Relaxed surfaces of MgSi10C10 (R3m)

Miller indices refer to the conventional cell with roughly a = 3.1 Å, c = 81.5 Å. A slab's termination, or an adsorbate's site, needn't be the most stable one. Unless it was free, the lattice is the bulk crystal's, which may come from another functional.

A (0001) slab (10 C, 1 Mg and 10 Si atoms), relaxed in r2SCAN with the first 13 atoms held:
21
Lattice="3.0759 0 0 -1.5379 2.6638 0 0 0 39.3065" pbc="T T F"
Si 0 0 12.236
C 1.538 0.888 12.865
Si 1.538 0.888 14.752
C 0 1.776 15.381
Si 0 1.776 17.267
C 0 0 17.895
Si 0 0 19.786
C 0 1.776 20.42
Si 0 1.776 22.306
C 1.538 0.888 22.935
Si 1.538 0.888 24.822
C 0 0 25.451
Si 0 0 27.338
Si 0 0 7.2
C 0 1.776 7.792
Si 0 1.776 9.717
C 0 0 10.339
C 0 1.776 27.961
Si 0 1.776 29.854
C 0 0 30.517
Mg 1.538 0.888 32.209

A (11-20) slab (70 C, 7 Mg and 70 Si atoms), relaxed in r2SCAN:
147
Lattice="5.3275 0 0 1.7758 27.2612 0 0 0 23.5476" pbc="T T F"
C 3.599 5.514 7.133
C 5.311 15.586 7.136
C 5.385 3.026 7.168
C 1.808 8.013 7.161
C 5.35 10.518 7.152
C 3.593 13.077 7.221
C 1.747 18.089 7.165
C 3.51 20.594 7.157
C 5.232 23.177 7.213
Mg 1.893 27.181 7.187
C 3.517 25.835 7.268
Si 3.86 2.121 7.418
Si 5.182 4.762 7.391
Si 3.391 7.251 7.386
Si 1.602 9.753 7.399
Si 5.162 12.263 7.376
Si 3.738 14.815 7.4
Si 5.496 17.324 7.384
Si 1.933 19.83 7.405
Si 3.68 22.339 7.386
Si 5.024 24.92 7.415
Si 2.708 4.84 8.616
Si 0.906 7.363 8.638
Si 4.441 9.879 8.636
Si 6.199 14.917 8.622
Si 2.652 17.431 8.634
Si 4.421 19.95 8.636
Si 0.934 2.299 8.651
C 2.719 2.945 8.655
C 0.944 5.485 8.684
C 4.472 8.006 8.676
C 2.683 10.53 8.675
Si 2.655 12.407 8.659
C 0.897 13.033 8.674
C 2.634 15.554 8.681
C 4.409 18.076 8.674
C 6.172 20.61 8.671
Si 6.18 22.493 8.652
C 2.61 23.109 8.679
Si 2.639 24.999 8.663
C 6.192 25.667 8.697
Mg 4.469 27.247 8.672
Si 3.617 2.276 10.243
C 5.393 2.956 10.235
Si 5.363 4.843 10.249
C 3.577 5.462 10.221
Si 3.561 7.353 10.243
C 1.782 7.984 10.227
Si 1.77 9.871 10.244
C 5.318 10.498 10.227
Si 5.31 12.386 10.245
C 3.533 13.015 10.238
Si 3.541 14.908 10.245
C 5.322 15.534 10.224
Si 5.321 17.423 10.242
C 1.77 18.051 10.225
Si 1.762 19.941 10.242
C 3.54 20.564 10.227
Si 3.527 22.451 10.244
C 5.302 23.08 10.239
Mg 7.1 27.251 10.228
Si 5.281 24.969 10.253
C 3.509 25.639 10.257
Si 0.929 2.283 11.774
C 2.708 2.946 11.774
Si 2.705 4.844 11.774
C 0.929 5.485 11.774
Si 0.912 7.367 11.774
C 4.457 7.989 11.774
Si 4.446 9.877 11.774
C 2.667 10.506 11.774
Si 2.658 12.395 11.774
C 0.881 13.019 11.774
Si 6.196 14.914 11.774
C 2.645 15.547 11.774
Si 2.643 17.433 11.774
C 4.421 18.056 11.774
Si 4.413 19.944 11.774
C 6.189 20.571 11.774
Si 6.18 22.459 11.774
C 2.626 23.076 11.774
Si 2.634 24.968 11.774
C 6.188 25.653 11.774
Mg 4.416 27.234 11.774
Si 3.617 2.276 13.305
C 5.393 2.956 13.313
Si 5.363 4.843 13.298
C 3.577 5.462 13.326
Si 3.561 7.353 13.305
C 1.782 7.984 13.321
Si 1.77 9.871 13.304
C 5.318 10.498 13.321
Si 5.31 12.386 13.303
C 3.533 13.015 13.31
Si 3.541 14.908 13.303
C 5.322 15.534 13.324
Si 5.321 17.423 13.305
C 1.77 18.051 13.322
Si 1.762 19.941 13.306
C 3.54 20.564 13.321
Si 3.527 22.451 13.303
C 5.302 23.08 13.309
Si 5.281 24.969 13.295
C 3.509 25.639 13.29
Mg 7.1 27.251 13.32
Si 0.934 2.299 14.896
C 2.719 2.945 14.892
Si 2.708 4.84 14.931
C 0.944 5.485 14.864
Si 0.906 7.363 14.91
C 4.472 8.006 14.872
Si 4.441 9.879 14.912
C 2.683 10.53 14.873
Si 2.655 12.407 14.889
C 0.897 13.033 14.873
Si 6.199 14.917 14.926
C 2.634 15.554 14.866
Si 2.652 17.431 14.913
C 4.409 18.076 14.874
Si 4.421 19.95 14.912
C 6.172 20.61 14.877
Si 6.18 22.493 14.896
C 2.61 23.109 14.869
Si 2.639 24.999 14.885
C 6.192 25.667 14.85
Mg 4.469 27.247 14.875
Si 3.86 2.121 16.13
Si 1.602 9.753 16.148
Si 3.738 14.815 16.148
Si 1.933 19.83 16.143
Si 5.024 24.92 16.133
Si 5.182 4.762 16.156
Si 3.391 7.251 16.162
Si 5.162 12.263 16.172
Si 5.496 17.324 16.164
Si 3.68 22.339 16.162
C 3.593 13.077 16.326
C 5.232 23.177 16.334
C 3.517 25.835 16.28
C 5.385 3.026 16.38
C 3.599 5.514 16.415
C 1.808 8.013 16.387
C 5.35 10.518 16.396
C 5.311 15.586 16.412
C 1.747 18.089 16.382
C 3.51 20.594 16.391
Mg 1.893 27.181 16.36

A (0001) slab (20 C, 2 Mg and 20 Si atoms), relaxed in r2SCAN with the first 30 atoms held:
42
Lattice="3.0759 0 0 0 5.3275 0 0 0 41.5812" pbc="T T F"
Si 0 0 11.992
Si 1.538 2.664 11.992
C 1.538 0.888 12.624
C 0 3.552 12.624
Si 1.538 0.888 14.511
Si 0 3.552 14.511
C 0 1.776 15.14
C 1.538 4.44 15.14
Si 0 1.776 17.026
Si 1.538 4.44 17.026
C 0 0 17.656
C 1.538 2.664 17.656
Si 0 0 19.542
Si 1.538 2.664 19.542
C 1.538 0.888 20.169
C 0 3.552 20.169
Si 1.538 0.888 22.061
Si 0 3.552 22.061
C 0 0 22.695
C 1.538 2.664 22.695
Si 0 0 24.581
Si 1.538 2.664 24.581
C 0 1.776 25.21
C 1.538 4.44 25.21
Si 0 1.776 27.096
Si 1.538 4.44 27.096
C 1.538 0.888 27.726
C 0 3.552 27.726
Si 1.538 0.888 29.612
Si 0 3.552 29.612
Mg 0 5.243 7.503
Si 0 3.523 9.408
Si 1.538 0.917 9.495
C 1.538 2.674 10.095
C 0 5.326 10.088
C 1.538 2.661 30.195
C 0 0.003 30.263
Si 1.538 2.713 32.07
Si 0 5.284 32.198
C 0 3.523 32.721
C 1.538 0.927 32.793
Mg 0 1.851 34.068

A (01-12) slab (40 C, 4 Mg and 40 Si atoms), relaxed in r2SCAN with the first 35 atoms held:
84
Lattice="3.0759 0 0 0 27.319 0 0 0 26.616" pbc="T T F"
C 1.538 7.56 11.263
Si 1.538 9.443 11.386
C 0 22.685 11.359
Si 0 24.572 11.482
Si 0 1.81 11.778
C 1.538 17.609 11.918
C 0 4.992 11.986
Si 1.538 19.492 12.041
Si 0 6.875 12.108
C 0 12.522 12.476
Mg 1.538 26.801 12.517
Si 0 14.41 12.599
C 1.538 2.413 12.708
Si 1.538 4.304 12.831
C 0 20.063 12.967
Si 0 21.945 13.09
C 1.538 9.956 13.199
Si 1.538 11.838 13.322
C 0 25.132 13.298
C 1.538 14.984 13.526
Si 1.538 16.866 13.649
C 0 7.387 13.921
Si 0 9.27 14.044
C 1.538 22.512 14.017
Si 1.538 24.399 14.14
Si 1.538 1.637 14.437
C 1.538 4.819 14.644
C 0 17.436 14.576
Si 0 19.319 14.699
Si 1.538 6.702 14.767
C 1.538 12.349 15.134
Mg 0 26.628 15.175
Si 1.538 14.236 15.257
C 0 2.24 15.366
Si 0 4.131 15.489
C 0 12.907 7.281
Si 0 14.606 7.449
Si 1.538 12.125 7.893
C 1.538 10.321 8.029
C 1.538 15.399 8.094
Si 1.538 17.159 8.552
Si 0 9.596 8.678
C 0 7.77 8.799
C 0 17.823 9.226
Si 0 19.776 9.156
C 1.538 5.16 9.422
Si 1.538 6.972 9.35
Si 1.538 1.715 9.456
C 1.538 12.683 9.814
Mg 0 26.56 9.801
Si 1.538 14.528 9.95
C 0 2.61 10.017
Si 0 4.5 10.095
C 1.538 20.248 10.242
C 0 10.137 10.584
Si 0 11.992 10.645
Si 1.538 21.971 10.715
C 1.538 25.288 10.719
C 0 15.164 10.829
Si 0 17.033 11.008
C 1.538 19.909 15.589
Si 1.538 21.77 15.775
C 1.538 24.974 15.946
C 0 9.872 15.994
Si 0 11.792 15.95
C 0 14.765 16.075
Si 1.538 8.988 16.414
Si 0 16.601 16.418
C 1.538 7.205 16.667
C 0 22.357 16.657
Si 0 24.24 16.769
Si 0 1.414 17.102
C 1.538 17.315 17.094
C 0 4.615 17.387
Si 1.538 19.127 17.406
Si 0 6.527 17.619
Si 1.538 3.713 17.898
Mg 1.538 26.551 17.867
C 1.538 1.97 17.98
C 0 19.845 18.101
Si 0 21.646 18.522
C 0 24.95 18.597
C 1.538 22.334 19.222
Si 1.538 24.066 19.159

A (11-23) slab (70 C, 7 Mg and 70 Si atoms), relaxed in r2SCAN with the first 55 atoms held:
147
Lattice="5.3275 0 0 -0.8879 27.3045 0 0 0 24.9403" pbc="T T F"
Si 0.888 7.081 10.517
C 4.44 7.709 10.552
Si 4.44 9.592 10.659
C 2.664 10.221 10.694
Si 2.664 12.104 10.8
C 0.888 12.731 10.836
Si 0.888 14.619 10.942
C 2.664 15.252 10.978
Si 2.664 17.135 11.084
C 4.44 17.763 11.12
Si 4.44 19.647 11.226
C 0.888 20.275 11.261
Si 0.888 22.159 11.367
C 2.664 22.783 11.403
Si 2.664 24.671 11.509
C 0.888 25.347 11.547
Mg 4.44 26.96 11.638
Si 3.552 1.926 11.766
C 0 2.587 11.804
Si 0 4.48 11.911
C 3.552 5.11 11.946
Si 3.552 6.994 12.052
C 1.776 7.622 12.088
Si 1.776 9.506 12.194
C 0 10.134 12.23
Si 0 12.017 12.336
C 3.552 12.644 12.371
Si 3.552 14.533 12.478
C 0 15.166 12.513
Si 0 17.049 12.62
C 1.776 17.676 12.655
Si 1.776 19.56 12.761
C 3.552 20.189 12.797
Si 3.552 22.072 12.903
C 0 22.697 12.938
Si 0 24.585 13.045
C 3.552 25.26 13.083
Mg 1.776 26.873 13.174
Si 0.888 1.84 13.302
C 2.664 2.501 13.339
Si 2.664 4.393 13.446
C 0.888 5.023 13.482
Si 0.888 6.908 13.588
C 4.44 7.535 13.623
Si 4.44 9.419 13.73
C 2.664 10.048 13.765
Si 2.664 11.931 13.871
C 0.888 12.557 13.907
Si 0.888 14.446 14.013
C 2.664 15.079 14.049
Si 2.664 16.962 14.155
C 4.44 17.59 14.19
Si 4.44 19.473 14.297
C 0.888 20.102 14.332
Si 0.888 21.985 14.438
C 2.606 2.855 7.303
C 0.913 5.414 7.327
Si 1.048 1.959 7.453
Si 2.472 4.594 7.545
C 4.466 7.911 7.493
C 2.69 10.417 7.62
Si 0.721 7.134 7.662
Si 4.267 9.633 7.821
C 0.938 12.968 7.829
Si 2.507 12.146 7.936
C 2.654 15.477 7.889
Si 1.08 14.693 8.104
C 4.42 17.97 8.056
Si 2.84 17.198 8.23
C 0.862 20.467 8.19
Mg -0.724 26.958 8.337
Si 4.611 19.694 8.391
C 2.618 23.009 8.375
Si 1.048 22.197 8.514
C 0.9 25.62 8.571
Si 3.611 2.085 8.666
C 0.006 2.824 8.738
Si 2.407 24.735 8.697
Si 0.01 4.675 8.778
C 3.568 5.295 8.861
Si 3.554 7.171 8.921
C 1.8 7.823 8.996
Si 1.782 9.694 9.065
C 0.024 10.342 9.137
Si 0.002 12.215 9.226
C 3.572 12.843 9.277
Si 3.541 14.727 9.337
C -0.023 15.357 9.428
Si -0.006 17.234 9.49
C 1.753 17.874 9.564
Si 1.768 19.748 9.634
C 3.524 20.394 9.706
Si 3.549 22.274 9.787
C -0.023 22.891 9.853
Si 0.017 24.789 9.937
Mg 1.833 27.103 9.945
C 3.568 25.443 10.001
Si 0.907 2.004 10.227
C 2.686 2.674 10.283
Si 2.661 4.557 10.381
C 0.884 5.203 10.408
C 2.672 22.619 14.482
Si 2.649 24.504 14.548
C 0.886 25.174 14.593
Mg 4.447 26.754 14.603
Si 3.531 1.756 14.857
C -0.029 2.425 14.902
Si 0.013 4.305 15.037
C 3.574 4.932 15.047
Si 3.561 6.815 15.184
C 1.803 7.462 15.19
Si 1.787 9.337 15.324
C 0.029 9.989 15.33
Si 0.008 11.864 15.448
C 3.578 12.495 15.471
Si 3.545 14.376 15.619
C -0.018 15.016 15.606
Si 0 16.89 15.749
C 1.759 17.541 15.756
Si 1.775 19.413 15.892
C 3.53 20.077 15.906
Si 3.547 21.959 16.03
C -0.025 22.593 16.05
Si 0.036 24.486 16.149
Mg 1.858 26.753 16.132
C 3.591 25.184 16.164
Si 0.923 1.635 16.291
Si 2.489 4.096 16.287
C 2.61 2.318 16.394
Si 0.722 6.623 16.429
C 0.913 4.863 16.572
Si 4.274 9.135 16.555
C 4.471 7.381 16.693
Si 2.515 11.649 16.72
C 2.697 9.892 16.843
Si 1.089 14.205 16.841
C 0.948 12.459 16.92
Si 2.848 16.715 16.998
C 2.661 14.967 17.144
Si 4.621 19.224 17.123
C 4.427 17.473 17.257
Si 1.047 21.742 17.286
C 0.871 19.987 17.409
Si 2.438 24.353 17.396
C 2.593 22.595 17.493
C 0.953 25.306 17.559
Mg -0.624 26.637 17.665
